Relaxed surfaces of ScIr3B (Pm-3m)

Miller indices refer to the conventional cell with roughly a = 4.1 Å. A slab's termination, or an adsorbate's site, needn't be the most stable one. Unless it was free, the lattice is the bulk crystal's, which may come from another functional.

A (100) slab (8 B, 24 Ir and 8 Sc atoms), relaxed in r2SCAN+rVV10 with the first 20 atoms held:
40
Lattice="5.8067 0 0 0 5.8067 0 0 0 29.2708" pbc="T T F"
Sc 0 0 11.556
Ir 2.903 0 11.556
Ir 0 2.903 11.556
Sc 2.903 2.903 11.556
B 2.903 0 13.609
Ir 1.452 1.452 13.609
Ir 4.355 1.452 13.609
B 0 2.903 13.609
Ir 1.452 4.355 13.609
Ir 4.355 4.355 13.609
Sc 0 0 15.662
Ir 2.903 0 15.662
Ir 0 2.903 15.662
Sc 2.903 2.903 15.662
B 2.903 0 17.715
Ir 1.452 1.452 17.715
Ir 4.355 1.452 17.715
B 0 2.903 17.715
Ir 1.452 4.355 17.715
Ir 4.355 4.355 17.715
Ir 2.081 0.823 6.965
Ir 0.025 2.878 7.464
Sc 2.953 3.141 7.647
Sc 5.569 5.757 7.647
B 2.892 0.011 8.616
B 5.806 2.905 9.401
Ir 1.494 1.409 9.638
Ir 4.289 1.408 9.632
Ir 1.495 4.421 9.632
Ir 4.304 4.406 9.635
Sc 0 0 19.823
Ir 2.903 0 19.758
Ir 0 2.904 19.757
Sc 2.903 2.904 19.823
Ir 1.452 1.452 21.645
Ir 4.355 1.452 21.646
Ir 1.452 4.355 21.646
Ir 4.355 4.355 21.645
B 2.903 0 22.1
B 0 2.903 22.098

A (111) slab (12 B, 36 Ir and 12 Sc atoms), relaxed in r2SCAN+rVV10:
60
Lattice="5.8067 0 0 0 10.0575 0 0 0 29.1234" pbc="T T F"
B 0 10.008 7.486
Sc 0 3.416 8.67
Sc 2.903 8.332 8.683
Ir 1.336 0.769 8.769
Ir 4.47 0.769 8.769
Ir 2.903 3.595 8.768
Ir 1.616 5.802 8.796
Ir 4.191 5.802 8.796
Ir 0 8.472 8.791
B 2.903 1.779 9.584
B 0 6.617 9.636
Sc 0 0 11.018
Ir 2.903 0.06 10.974
Ir 1.479 2.51 11.003
Ir 4.328 2.51 11.003
Ir 0 5.03 11.035
Ir 1.426 7.522 11.016
Ir 4.381 7.522 11.016
Sc 2.903 5.031 11.052
B 2.903 8.415 12.109
B 0 3.323 12.157
Ir 0 1.679 13.403
Sc 2.903 1.676 13.364
Ir 1.434 4.176 13.4
Ir 4.372 4.176 13.4
Sc 0 6.705 13.38
Ir 2.903 6.742 13.383
Ir 1.467 9.214 13.386
Ir 4.339 9.214 13.386
B 2.903 5.052 14.548
B 0 10.034 14.575
Ir 1.469 0.852 15.724
Ir 4.338 0.852 15.724
Ir 2.903 3.35 15.72
Ir 1.436 5.872 15.737
Ir 4.371 5.872 15.737
Ir 0 8.344 15.74
Sc 2.903 8.381 15.743
Sc 0 3.352 15.759
B 2.903 1.706 16.967
B 0 6.671 17.015
Ir 1.425 2.519 18.12
Ir 4.382 2.519 18.12
Ir 0 4.969 18.149
Sc 2.903 5.029 18.106
Ir 1.477 7.564 18.107
Ir 4.329 7.564 18.107
Sc 0 10.055 18.072
Ir 2.903 10.056 18.088
B 0 3.25 19.539
B 2.903 8.469 19.488
Ir 2.903 6.614 20.333
Ir 1.287 9.284 20.328
Ir 4.519 9.284 20.328
Ir 0 1.434 20.355
Ir 1.567 4.26 20.355
Ir 4.24 4.26 20.355
Sc 0 6.754 20.44
Sc 2.903 1.613 20.453
B 2.903 5.078 21.637

A (110) slab (10 B, 30 Ir and 10 Sc atoms), relaxed in r2SCAN+rVV10:
50
Lattice="5.8067 0 0 0 8.2119 0 0 0 29.4167" pbc="T T F"
Ir 1.236 6.159 7.693
Ir 4.571 6.159 7.693
B 2.903 2.053 8.606
B 2.903 6.159 8.753
Sc 0 0.006 8.981
Sc 0 4.1 8.981
Ir 2.903 0.065 9.058
Ir 2.903 4.041 9.058
Ir 1.529 2.053 10.351
Ir 4.277 2.053 10.351
Ir 1.454 6.159 10.37
Ir 4.352 6.159 10.37
B 0 2.053 11.699
Ir 0 0.019 11.844
Sc 2.903 0.01 11.807
Ir 0 4.087 11.844
Sc 2.903 4.096 11.807
B 0 6.159 11.794
Ir 1.457 6.159 13.25
Ir 4.35 6.159 13.25
Ir 1.418 2.053 13.277
Ir 4.389 2.053 13.277
Sc 0 0 14.708
Ir 2.903 0 14.708
B 2.903 2.053 14.687
Sc 0 4.106 14.708
Ir 2.903 4.106 14.708
B 2.903 6.159 14.73
Ir 1.418 6.159 16.139
Ir 4.389 6.159 16.139
Ir 1.457 2.053 16.167
Ir 4.35 2.053 16.167
B 0 2.053 17.623
Ir 0 4.124 17.573
Sc 2.903 4.116 17.61
Ir 0 8.193 17.573
Sc 2.903 8.202 17.61
B 0 6.159 17.718
Ir 1.454 2.053 19.046
Ir 4.352 2.053 19.046
Ir 1.529 6.159 19.066
Ir 4.277 6.159 19.066
Sc 0 4.112 20.436
Ir 2.903 4.171 20.359
Ir 2.903 8.147 20.359
Sc 0 8.206 20.436
B 2.903 2.053 20.663
B 2.903 6.159 20.81
Ir 1.236 2.053 21.724
Ir 4.571 2.053 21.724

A (210) slab (12 B, 36 Ir and 12 Sc atoms), relaxed in r2SCAN+rVV10:
60
Lattice="8.2119 0 0 0 9.1812 0 0 0 25.9174" pbc="T T F"
Sc 0.084 5.888 7.723
Ir 2.023 0.832 7.841
Ir 1.397 3.255 7.771
Ir 7.046 3.758 7.895
B 2.052 7.958 8.057
B 6.137 8.258 8.338
Ir 4.089 8.245 8.665
Ir 8.193 8.318 8.663
Sc 4.012 1.868 9.378
B 2.101 4.173 9.404
Ir 2.083 6.403 9.403
Ir 6.14 6.484 9.45
Sc 8.196 1.855 9.463
B 6.109 4.328 9.595
Ir 6.115 0.041 10.246
Ir 4.074 4.627 10.247
Ir 2.08 0.028 10.31
Ir 0.007 4.637 10.264
Ir 6.124 2.854 11.145
Sc 0.004 7.31 11.137
Ir 2.062 2.881 11.183
Sc 4.093 7.318 11.168
Ir 1.994 5.463 11.982
Ir 6.164 5.457 11.976
Ir 8.197 0.922 12.087
B 2.041 1.014 12.106
Ir 4.104 0.964 12.078
B 6.155 1.008 12.107
Sc 4.09 3.7 12.933
Sc 8.196 3.645 12.985
Ir 2.05 8.259 12.955
Ir 6.156 8.267 12.963
B 2.049 6.337 13.81
B 6.147 6.331 13.811
Ir 4.091 6.423 13.83
Ir 8.21 6.381 13.84
Ir 2.058 1.888 13.941
Ir 6.1 1.882 13.935
Sc 8.199 0.027 14.749
Ir 6.168 4.463 14.734
Sc 4.11 0.035 14.781
Ir 2.018 4.491 14.773
Ir 6.186 7.317 15.607
Ir 4.113 2.708 15.653
Ir 8.18 2.718 15.671
Ir 2.009 7.304 15.672
B 2.003 3.017 16.323
Ir 2.034 0.86 16.468
Ir 6.188 0.942 16.514
B 6.207 3.172 16.513
Sc 4.09 5.49 16.455
Sc 8.118 5.477 16.54
Ir 4.087 8.208 17.255
Ir 8.195 8.281 17.252
B 2.031 8.268 17.579
B 6.158 8.568 17.86
Ir 2.94 3.587 18.022
Ir 5.503 4.09 18.147
Ir 6.129 6.513 18.077
Sc 4.19 1.457 18.194

A (221) slab (16 B, 48 Ir and 16 Sc atoms), relaxed in r2SCAN+rVV10 with the first 26 atoms held:
80
Lattice="9.1812 0 0 -3.6725 11.0174 0 0 0 25.8492" pbc="T T F"
Ir 8.263 1.224 11.556
B 2.754 3.979 11.556
Ir 7.345 3.979 11.556
Ir 6.427 6.733 11.556
B 0.918 9.487 11.556
Ir 5.509 9.487 11.556
Sc 5.509 1.836 12.24
Ir 4.591 4.591 12.24
Sc 3.672 7.345 12.24
Ir 2.754 10.099 12.24
Ir 2.754 2.448 12.925
Ir 1.836 5.203 12.925
B 6.427 5.203 12.925
Ir 0.918 7.957 12.925
Ir 0 10.711 12.925
B 4.591 10.711 12.925
Ir 0.918 0.306 13.609
Sc 0 3.06 13.609
Ir -0.918 5.815 13.609
Sc -1.836 8.569 13.609
B 2.754 0.918 14.293
Ir 7.345 0.918 14.293
Ir 6.427 3.672 14.293
B 0.918 6.427 14.293
Ir 5.509 6.427 14.293
Ir 4.591 9.181 14.293
B 3.916 4.845 7.255
B 1.041 0.351 7.523
Ir 4.495 3.057 7.694
Ir 3.212 6.521 7.831
Sc 1.868 3.739 8.299
Ir 2.812 0.922 8.373
B 4.919 1.046 8.435
Sc 0.002 9.085 8.351
Ir 0.827 6.405 8.472
Ir 0.183 1.495 8.924
Ir -2.617 9.929 8.939
Ir -0.867 4.507 8.952
Ir -1.648 6.954 8.954
Sc 5.5 4.9 9.429
Ir 6.325 2.091 9.556
Sc 3.691 10.408 9.568
Ir 4.456 7.625 9.673
B 8.186 2.786 10.008
B 6.354 8.199 10.022
Ir 4.622 0.001 10.186
Ir 3.723 2.741 10.214
Ir 1.869 8.248 10.201
Ir 2.708 5.628 10.28
Sc 1.848 0.631 10.906
Ir 0.872 3.382 10.922
Ir -0.944 8.876 10.914
Sc -0.029 6.133 10.971
Ir 4.641 1.536 14.911
Sc 3.665 4.285 14.945
Sc 1.827 9.793 14.923
Ir 2.76 7.053 14.958
Ir 1.789 2.207 15.589
Ir -0.909 10.342 15.579
Ir 0.868 4.888 15.693
Ir -0.034 7.65 15.652
B 6.498 2.092 15.849
B 4.657 7.741 15.834
Ir -0.822 2.805 16.264
Sc 7.321 5.506 16.295
Ir -2.616 8.297 16.261
Sc 5.459 11.001 16.338
Ir 6.345 0.39 16.923
Ir 5.383 3.456 16.906
Ir 4.457 6.009 16.911
Ir 3.427 8.938 16.916
B -0.879 8.46 17.448
Ir 0.926 9.486 17.436
B 0.646 3.666 17.466
Ir 2.727 3.989 17.468
Sc 1.817 6.822 17.533
Sc 3.732 1.206 17.571
Ir 1.121 1.703 18.036
Ir -1.735 10.29 18.05
B 4.477 4.537 18.324

A (100) slab (16 B, 48 Ir and 16 Sc atoms), relaxed in r2SCAN+rVV10:
80
Lattice="5.8067 0 0 0 11.6133 0 0 0 31.3238" pbc="T T F"
Ir 2.903 1.017 7.188
Ir 0 1.886 7.188
Sc 2.903 3.337 7.857
Sc 0 11.18 7.857
B 0 3.037 8.861
B 2.903 11.48 8.861
B 2.903 5.816 9.22
B 0 8.701 9.22
Ir 1.452 1.452 9.56
Ir 4.355 1.452 9.56
Ir 1.394 4.413 9.698
Ir 4.412 4.413 9.698
Ir 1.452 7.258 9.722
Ir 4.355 7.258 9.722
Ir 1.509 10.104 9.698
Ir 4.298 10.104 9.698
Ir 2.903 0.088 11.494
Ir 0 2.815 11.494
Sc 2.903 2.915 11.531
Sc 0 11.602 11.531
Ir 2.903 5.809 11.602
Sc 0 5.854 11.616
Ir 0 8.708 11.602
Sc 2.903 8.662 11.616
B 0 2.905 13.489
B 2.903 11.612 13.489
Ir 1.452 1.452 13.641
Ir 4.355 1.452 13.641
Ir 1.456 4.351 13.646
Ir 4.351 4.351 13.646
B 2.903 5.806 13.626
B 0 8.711 13.626
Ir 1.448 10.166 13.646
Ir 4.359 10.166 13.646
Ir 1.452 7.258 13.705
Ir 4.355 7.258 13.705
Ir 2.903 0 15.615
Ir 0 2.903 15.615
Sc 2.903 2.912 15.643
Sc 0 11.605 15.643
Sc 0 5.798 15.681
Ir 2.903 5.807 15.708
Ir 0 8.71 15.708
Sc 2.903 8.718 15.681
Ir 1.452 1.452 17.619
Ir 4.355 1.452 17.619
B 2.903 -0.001 17.698
B 0 2.904 17.698
Ir 1.448 4.359 17.678
Ir 4.359 4.359 17.678
Ir 1.452 7.258 17.683
Ir 4.355 7.258 17.683
Ir 1.456 10.158 17.678
Ir 4.351 10.158 17.678
B 2.903 5.805 17.834
B 0 8.711 17.834
Sc 0 0.048 19.708
Ir 2.903 0.002 19.722
Ir 0 2.901 19.722
Sc 2.903 2.856 19.708
Sc 0 5.795 19.792
Ir 2.903 5.895 19.829
Ir 0 8.622 19.829
Sc 2.903 8.722 19.792
Ir 1.452 1.452 21.602
Ir 4.355 1.452 21.602
Ir 1.509 4.297 21.626
Ir 4.298 4.297 21.626
Ir 1.394 10.219 21.626
Ir 4.412 10.219 21.626
Ir 1.452 7.258 21.763
Ir 4.355 7.258 21.763
B 2.903 0.009 22.104
B 0 2.894 22.104
B 2.903 5.673 22.463
B 0 8.844 22.463
Sc 0 5.373 23.467
Sc 2.903 9.143 23.467
Ir 2.903 6.824 24.136
Ir 0 7.693 24.136
